Relaxed point defects in CaLaMgTaO6 (P21)

Each is one defect in a periodic cell, named by the atoms that it adds and removes. Nearby atoms may have rearranged, and its site needn't be the most stable one. Unless it was free, the lattice is the bulk crystal's, which may come from another functional.

One Ca vacancy (Ca19La20Mg20O120Ta20, charge -2), loosely relaxed in r2SCAN+rVV10:
199
Lattice="11.044 -5.6171 7.8633 11.0686 -5.6171 -7.8785 5.5159 11.2341 7.8671" pbc="T T T"
Ta 12.495 -5.602 -6.041
O 10.847 -4.469 -5.553
La 15.24 -5.825 -3.968
O 12.874 -5.503 -3.967
La 12.395 -3.037 -3.955
La 6.857 -3.027 -3.935
O 9.229 -2.711 -3.894
O 14.76 -2.697 -3.883
O 16.781 -7.264 -2.335
O 10.82 -4.386 -2.344
O 16.342 -4.39 -2.348
O 5.72 -1.638 -2.331
O 11.25 -1.643 -2.336
Mg 12.44 -5.615 -1.93
Mg 17.969 -5.617 -1.938
Ta 9.678 -2.799 -1.877
Ta 15.203 -2.804 -1.877
Mg 6.888 0.021 -1.932
Mg 12.436 0.006 -1.932
Ta 15.212 2.816 -1.877
O 2.947 -1.299 -1.764
O 19.151 -9.555 -1.629
O 14.12 -6.801 -1.606
O 8.088 -3.929 -1.624
O 13.615 -3.933 -1.62
O 8.598 -1.173 -1.635
O 14.113 -1.177 -1.595
O 13.623 1.679 -1.631
Ca 18.037 -8.167 -0.037
O 11.901 -5.816 0.015
O 17.437 -5.803 0.015
Ca 15.141 -5.356 0.011
O 10.192 -2.975 -0.031
O 15.734 -2.99 -0.036
Ca 18.032 -2.55 -0.035
Ca 6.966 -2.521 -0.032
Ca 12.495 -2.539 -0.035
O 0.857 -0.185 0.023
O 6.556 -0.157 0.008
O 11.879 -0.172 0.014
O 17.431 -0.187 0.01
Ca 9.547 0.255 0.036
Ca 15.136 0.26 0.017
O 10.195 2.629 -0.035
O 15.749 2.626 -0.041
Ca 12.5 3.065 -0.036
O 19.048 -9.612 1.577
O 14.023 -6.742 1.619
O 19.547 -6.75 1.608
O 7.991 -3.982 1.583
O 13.516 -3.99 1.567
O 19.052 -3.993 1.579
O 14.007 -1.129 1.596
O 19.544 -1.133 1.606
O 8.001 1.648 1.625
O 13.521 1.627 1.573
O 19.061 1.61 1.567
O 8.497 4.5 1.631
O 14.005 4.472 1.599
O 8.494 -1.12 1.691
O 2.386 1.697 1.712
O 2.861 -1.234 1.768
Ta 6.858 0.027 1.833
Ta 17.956 0.008 1.849
Mg 20.728 -8.431 1.912
Ta 12.429 -5.61 1.854
Ta 17.958 -5.613 1.857
Mg 9.667 -2.798 1.924
Mg 15.193 -2.807 1.91
Mg 20.726 -2.802 1.911
Ta 12.423 0.007 1.851
Mg 4.143 2.755 1.901
Mg 9.668 2.819 1.926
Mg 15.198 2.811 1.912
Ta 12.432 5.615 1.854
O 16.817 -7.198 2.34
O 22.325 -7.176 2.348
O 10.851 -4.459 2.302
O 16.379 -4.466 2.305
O 21.914 -4.449 2.314
O 5.742 -1.558 2.346
O 11.284 -1.574 2.339
O 16.812 -1.578 2.324
O 10.861 1.172 2.321
O 16.391 1.164 2.313
O 5.39 1.222 2.429
O 11.283 4.04 2.35
O 5.756 4.059 2.363
O 16.763 4.071 2.361
La 15.235 -5.838 3.944
La 20.764 -5.828 3.923
O 12.872 -5.504 3.861
O 18.408 -5.516 3.866
O 23.937 -5.504 3.872
La 6.863 -2.995 3.925
La 12.421 -3.004 3.938
La 17.903 -2.998 3.922
La 23.441 -3.016 3.915
O 14.756 -2.692 3.944
La 9.685 -0.213 3.911
La 20.77 -0.193 3.919
O 7.364 0.097 3.914
O 12.874 0.107 3.865
O 18.412 0.111 3.864
La 6.866 2.586 3.938
La 12.385 2.595 3.929
La 17.926 2.642 3.876
La 4.187 5.401 3.925
La 9.714 5.429 3.942
La 15.264 5.408 3.904
O 7.358 5.737 3.888
O 12.883 5.717 3.871
O 9.222 -2.726 3.984
O 20.282 -2.69 3.967
La 15.24 -0.246 3.951
O 9.238 2.917 3.988
O 14.739 2.911 3.976
O 20.301 2.883 3.98
O 16.386 -4.334 5.426
O 10.812 -4.391 5.519
O 21.878 -4.372 5.488
O 11.227 -1.641 5.529
O 16.762 -1.635 5.511
O 22.302 -1.64 5.525
O 10.818 1.228 5.51
O 16.352 1.238 5.497
O 21.882 1.232 5.507
O 5.708 3.975 5.545
O 11.248 3.969 5.548
O 16.772 3.965 5.531
O 10.837 6.846 5.494
O 5.297 6.86 5.508
Mg 12.433 -0.009 5.928
Mg 17.958 0.007 5.923
Mg 23.492 0.007 5.932
Mg 6.904 5.616 5.942
Mg 12.439 5.62 5.938
Mg 12.462 -5.597 5.957
Ta 15.203 -2.871 6.037
Ta 9.675 -2.81 6.001
Ta 20.726 -2.799 5.985
Ta 9.675 2.805 6
Ta 15.201 2.803 5.989
Ta 20.726 2.81 5.99
Ta 9.666 8.449 6.012
O 13.548 -3.868 6.135
O 19.14 -3.924 6.217
O 14.113 -1.179 6.215
O 13.606 1.677 6.228
O 19.143 1.678 6.239
O 8.573 -1.193 6.28
O 19.642 -1.171 6.252
O 25.156 -1.185 6.267
O 8.087 1.674 6.254
O 8.573 4.417 6.272
O 14.112 4.431 6.276
O 8.115 7.241 6.251
O 10.205 -2.991 7.84
O 15.719 -2.825 7.841
Ca 12.515 -2.568 7.841
Ca 18.019 -2.555 7.843
O 10.204 2.621 7.842
O 15.717 2.604 7.832
O 21.255 2.623 7.831
Ca 12.504 3.067 7.834
Ca 18.014 3.054 7.834
O 10.196 8.209 7.834
Ca 6.997 8.698 7.829
O 11.904 -0.193 7.888
O 17.45 -0.17 7.886
O 22.944 -0.191 7.879
Ca 9.597 0.249 7.886
Ca 15.139 0.189 7.853
Ca 20.646 0.26 7.885
Ca 26.197 0.25 7.896
O 11.901 5.427 7.891
Ca 9.592 5.871 7.871
Ca 15.122 5.885 7.879
O 14.005 -1.123 9.502
O 13.502 1.634 9.463
O 19.039 1.636 9.455
O 14.012 4.493 9.488
Ta 12.421 0.004 9.729
Ta 17.948 0.012 9.734
Ta 12.423 5.629 9.727
Mg 15.192 2.804 9.786
Mg 20.72 2.808 9.778
Mg 9.664 8.442 9.769
O 16.382 1.17 10.198
O 21.904 1.153 10.167
O 16.806 4.036 10.22
O 11.27 4.052 10.22
O 10.858 6.791 10.193
O 12.875 5.73 11.747
La 17.945 2.626 11.822
O 14.726 2.916 11.846
O 20.311 2.857 11.812
La 15.239 5.413 11.799
O 16.73 3.991 13.39
